Relaxed structures: Pnma CaTiO3(100) on I-42d CuInS2(110)

2 cells of CaTiO3(100) on 2 of CuInS2(110), with [010] along [1-10]; the film is strained by +3.5% and +2.0% in the plane and −1.5% along its normal. The learned potential PET-MAD placed the film on the substrate, for up to three pairs of terminations. DFT then relaxed up to 6 Å on each side of the interface, with the rest of the substrate held and the rest of the film rigid, and the same atoms of each slab alone.

The interface (28 Ca, 24 Cu, 24 In, 84 O, 48 S and 28 Ti atoms), relaxed in r2SCAN+rVV10:
236
Lattice="4.4591 6.3681 0 -9.0945 6.3681 0 0 0 56" pbc="T T F"
S 1.046 3.769 7.426
S -1.272 10.137 7.426
S -1.075 0.843 7.55
S -3.393 7.211 7.55
Cu -0.854 2.984 8.226
In -5.427 5.997 8.158
In 1.35 5.997 8.158
Cu -3.172 9.352 8.226
Cu -4.719 3.312 9.408
Cu 2.058 3.312 9.408
S -2.435 3.916 9.495
S -4.753 10.284 9.495
In -9.027 6.399 9.575
In -2.251 6.399 9.575
S -6.765 7.344 9.715
S 0.012 7.344 9.715
S -5.639 4.064 11.4
S 1.138 4.064 11.4
In -1.183 3.179 11.51
Cu -5.688 6.367 11.51
Cu 1.089 6.367 11.51
In -3.501 9.547 11.51
S -3.504 7.072 11.635
S 3.273 7.072 11.635
S -6.908 7.072 13.346
S -0.131 7.072 13.346
Cu 0 0 13.459
In -4.547 3.184 13.459
In 2.229 3.184 13.459
Cu -2.318 6.368 13.459
S -2.231 4.072 13.572
S -4.549 10.441 13.572
S -1.072 0.888 15.29
S -3.39 7.256 15.29
Cu -1.159 3.184 15.403
In -5.706 6.368 15.403
In 1.071 6.368 15.403
Cu -3.477 9.552 15.403
S 1.028 3.888 15.516
S -1.29 10.256 15.516
S -2.36 3.888 17.234
S -4.678 10.256 17.234
In 0 0 17.346
Cu -4.547 3.184 17.346
Cu 2.23 3.184 17.346
In -2.318 6.368 17.346
S -6.778 7.256 17.459
S -0.001 7.257 17.459
S -5.619 4.072 19.177
S 1.157 4.073 19.177
In -1.159 3.184 19.29
Cu -5.706 6.368 19.29
Cu 1.071 6.368 19.29
In -3.477 9.552 19.29
S -3.519 7.072 19.403
S 3.257 7.072 19.403
S -6.908 7.072 21.121
S -0.131 7.072 21.121
Cu 0 0 21.233
In -4.547 3.184 21.233
In 2.23 3.184 21.233
Cu -2.318 6.368 21.233
S -2.231 4.072 21.346
S -4.549 10.441 21.346
S -1.072 0.888 23.064
S -3.39 7.256 23.064
Cu -1.159 3.184 23.177
In -5.706 6.368 23.177
In 1.071 6.368 23.177
Cu -3.477 9.552 23.177
S 1.028 3.888 23.29
S -1.29 10.256 23.29
S -2.356 3.9 25.006
S -4.687 10.274 24.991
In 0.007 0.025 25.134
Cu -4.53 3.189 25.102
In -2.314 6.383 25.131
Cu -6.852 9.528 25.094
S 0.004 7.273 25.235
S -6.76 7.251 25.256
S 1.13 4.134 26.863
S -5.625 4.151 26.891
In -3.45 9.561 27.014
In -1.166 3.208 27.071
Cu 1.064 6.424 27.104
Cu -5.735 6.447 27.188
S -3.514 7.088 27.194
S 3.261 7.099 27.191
In -0.12 9.405 28.791
In -6.812 9.538 28.778
Cu -9.033 6.422 28.996
Cu -2.237 6.413 28.99
S -0.029 6.989 29.012
S -2.288 4.082 29.117
S -6.851 7.106 29.068
S -4.512 10.47 29.051
O -1.019 0.715 30.63
O 1.405 3.963 30.557
O -3.204 7.264 30.619
O -1.02 10.192 30.561
Ca -5.31 6.245 31.303
Ca -0.787 3.038 31.394
Ca 1.233 6.406 31.521
Ca -3.327 9.565 31.579
Ti -9.003 6.418 31.864
Ti -2.185 6.473 31.857
Ti -4.422 3.207 31.953
O -3.419 4.907 32.049
O -0.758 7.801 32
Ti -6.703 9.62 31.951
O -5.309 10.958 31.974
O 1.111 1.72 32.086
O -2.76 2.28 32.5
O -0.697 5.174 32.494
O -7.277 5.44 32.494
O -5.283 8.35 32.494
O 3.567 6.879 33.347
O -2.979 7.207 33.343
O 1.589 4.025 33.358
O -0.95 10.066 33.368
Ti -6.772 4.912 34.224
Ti -0.027 4.869 34.226
Ti -4.529 8.087 34.245
O -3.66 9.807 34.234
Ti -2.257 1.658 34.25
O 0.889 6.648 34.264
Ca 1.027 1.775 34.405
O -0.837 3.116 34.381
Ca -3.499 4.982 34.391
O -5.397 6.28 34.405
Ca -1.144 8.041 34.515
Ca -5.663 11.238 34.513
O -1.431 5.591 35.346
O -7.934 5.983 35.344
O -3.363 2.811 35.355
O -5.975 8.762 35.351
O 1.146 4.371 35.86
O 3.104 7.179 35.858
O -3.408 7.556 35.857
O -1.449 10.344 35.861
Ca -1.097 3.284 36.785
Ca -5.644 6.468 36.785
Ti -4.475 3.272 36.949
Ti -9.022 6.456 36.949
O -0.799 7.816 36.869
O -5.346 11 36.869
O 0.86 1.909 37.031
O -3.688 5.093 37.031
Ti -2.244 6.458 36.95
Ti -6.791 9.642 36.95
Ca 1.158 6.445 37.114
Ca -3.389 9.629 37.114
O -2.996 2.59 38.081
O -1.1 5.3 38.082
O -7.543 5.774 38.081
O -5.647 8.484 38.082
O 1.505 4.185 38.498
O 3.402 6.891 38.497
O -3.043 7.369 38.498
O -1.146 10.075 38.497
Ca -3.343 4.851 39.466
O 0.817 6.685 39.549
Ca -7.891 8.035 39.466
O -3.73 9.869 39.549
Ti -2.198 1.682 39.627
Ti -6.746 4.866 39.627
Ti 0.029 4.865 39.629
Ti -4.518 8.049 39.629
O -0.755 3.04 39.709
O -5.302 6.224 39.709
Ca 3.406 4.875 39.793
Ca -1.141 8.059 39.793
O -3.342 2.833 40.76
O -1.446 5.541 40.761
O -7.89 6.018 40.76
O -5.993 8.725 40.761
O 1.162 4.426 41.18
O 3.061 7.132 41.178
O -3.385 7.61 41.18
O -1.486 10.316 41.178
Ca -1.097 3.284 42.145
Ca -5.644 6.468 42.145
O -0.799 7.816 42.229
O -5.346 11 42.229
Ti -4.475 3.272 42.309
Ti -9.022 6.456 42.309
Ti -2.244 6.458 42.31
Ti -6.791 9.642 42.31
O 0.86 1.909 42.391
O -3.688 5.093 42.391
Ca 1.158 6.445 42.474
Ca -3.389 9.629 42.474
O -2.996 2.59 43.441
O -1.1 5.3 43.442
O -7.543 5.774 43.441
O -5.647 8.484 43.442
O 1.518 4.173 43.877
O 3.416 6.883 43.876
O -3.029 7.357 43.877
O -1.131 10.067 43.876
Ca -3.302 4.827 44.734
Ca -7.85 8.011 44.734
O 0.852 6.657 44.926
O -3.695 9.841 44.926
Ti -2.113 1.637 45.023
O -0.765 3.046 45.048
Ti -6.66 4.821 45.023
Ti 0.108 4.817 45.025
O -5.312 6.23 45.048
Ti -4.439 8.001 45.025
Ca -1.066 8.007 45.081
Ca -5.613 11.191 45.081
O -3.454 2.869 45.984
O -1.516 5.634 45.988
O -8.001 6.053 45.984
O -6.063 8.818 45.988
O 0.948 4.453 46.641
O 2.959 7.323 46.639
O -3.599 7.637 46.641
O -1.588 10.507 46.639
O -1.008 7.964 47.506
O -5.555 11.148 47.506
Ti -4.257 3.218 47.572
Ca -1.015 3.227 47.575
Ti -2.116 6.275 47.572
Ti -8.804 6.402 47.572
Ca -5.562 6.411 47.575
Ti -6.663 9.459 47.572
Ca 0.996 6.563 47.731
Ca -3.551 9.747 47.731
O 0.865 1.908 47.782
O -3.682 5.092 47.782
O -3.07 2.415 48.57
O -0.959 5.432 48.571
O -7.617 5.599 48.57
O -5.507 8.616 48.571

The strained slab of Pnma CaTiO3(100) alone (28 Ca, 84 O and 28 Ti atoms), relaxed in r2SCAN+rVV10:
140
Lattice="4.4591 6.3681 0 -9.0945 6.3681 0 0 0 32" pbc="T T F"
O -1.297 0.931 7.059
O -5.843 4.116 7.059
O 1.051 4.285 7.06
O -3.496 7.469 7.06
Ca -0.901 3.153 7.921
Ca -5.448 6.337 7.921
O -0.78 7.813 7.866
O -5.327 10.997 7.866
Ti -0.117 0.136 8.07
Ti -4.665 3.319 8.07
Ti 2.202 3.448 8.071
Ca 1.109 6.49 8.066
Ti -2.345 6.632 8.071
Ca -3.437 9.675 8.066
O 1.082 1.764 8.152
O -3.465 4.948 8.152
O -2.888 2.388 8.975
O -0.862 5.282 8.975
O -7.436 5.572 8.974
O -5.41 8.465 8.975
O 1.594 4.105 9.648
O 3.516 6.851 9.647
O -2.954 7.288 9.648
O -1.032 10.034 9.646
Ti -2.27 1.736 10.606
Ca 1.128 1.732 10.567
Ti -6.815 4.923 10.605
Ca -3.419 4.916 10.567
Ti -0.038 4.925 10.605
O 0.843 6.676 10.604
Ti -4.584 8.112 10.605
O -3.705 9.859 10.604
O -0.787 3.072 10.674
O -5.335 6.255 10.673
Ca 3.388 4.896 10.896
Ca -1.16 8.08 10.896
O -3.342 2.845 11.735
O -1.447 5.551 11.736
O -7.89 6.029 11.735
O -5.995 8.735 11.736
O 1.162 4.407 12.205
O 3.085 7.152 12.204
O -3.386 7.59 12.205
O -1.463 10.336 12.204
Ca -1.113 3.304 13.146
Ca -5.66 6.489 13.146
O -0.815 7.837 13.23
O -5.362 11.021 13.23
Ti 0.057 0.109 13.31
Ti -4.49 3.293 13.31
Ti 2.288 3.295 13.311
Ti -2.26 6.479 13.311
O 0.844 1.93 13.391
O -3.703 5.114 13.391
Ca 1.142 6.466 13.475
Ca -3.405 9.65 13.475
O -3.012 2.611 14.442
O -1.115 5.321 14.443
O -7.559 5.795 14.442
O -5.663 8.505 14.443
O 1.489 4.205 14.859
O 3.386 6.912 14.858
O -3.059 7.389 14.859
O -1.162 10.096 14.858
Ca -3.359 4.872 15.827
Ca -7.907 8.056 15.827
O 0.801 6.706 15.91
O -3.746 9.89 15.91
Ti -2.214 1.703 15.988
Ti -6.761 4.887 15.988
Ti 0.013 4.885 15.99
Ti -4.534 8.069 15.99
O -0.771 3.061 16.07
O -5.318 6.245 16.07
Ca 3.39 4.896 16.154
Ca -1.157 8.08 16.154
O -3.358 2.854 17.121
O -1.462 5.562 17.122
O -7.906 6.038 17.121
O -6.009 8.746 17.122
O 1.146 4.446 17.541
O 3.045 7.153 17.538
O -3.401 7.631 17.541
O -1.502 10.337 17.538
Ca -1.113 3.304 18.506
Ca -5.66 6.489 18.506
O -0.815 7.837 18.59
O -5.362 11.021 18.59
Ti 0.057 0.109 18.67
Ti -4.49 3.293 18.67
Ti 2.288 3.295 18.671
Ti -2.26 6.479 18.671
O 0.844 1.93 18.752
O -3.703 5.114 18.752
Ca 1.142 6.466 18.835
Ca -3.405 9.65 18.835
O -3.012 2.611 19.802
O -1.115 5.321 19.803
O -7.559 5.795 19.802
O -5.663 8.505 19.803
O 1.502 4.194 20.238
O 3.4 6.904 20.237
O -3.045 7.378 20.238
O -1.147 10.088 20.237
Ca -3.318 4.848 21.095
Ca -7.866 8.032 21.095
O 0.836 6.677 21.287
O -3.711 9.861 21.287
Ti -2.129 1.658 21.384
O -0.781 3.067 21.409
Ti -6.676 4.842 21.384
Ti 0.092 4.838 21.387
O -5.328 6.251 21.409
Ti -4.455 8.022 21.387
Ca -1.082 8.028 21.442
Ca -5.629 11.212 21.442
O -3.47 2.89 22.345
O -1.531 5.655 22.349
O -8.017 6.074 22.345
O -6.079 8.839 22.349
O 0.932 4.474 23.002
O 2.943 7.344 23
O -3.615 7.658 23.002
O -1.604 10.528 23
Ti -4.273 3.239 23.932
Ca -1.031 3.248 23.936
Ti -2.132 6.296 23.933
Ti -8.82 6.423 23.932
Ca -5.578 6.432 23.936
O -1.024 7.985 23.867
Ti -6.679 9.48 23.933
O -5.571 11.169 23.867
O 0.849 1.929 24.143
O -3.698 5.113 24.143
Ca 0.981 6.583 24.092
Ca -3.567 9.768 24.092
O -3.086 2.436 24.931
O -0.975 5.453 24.932
O -7.633 5.62 24.931
O -5.523 8.637 24.932
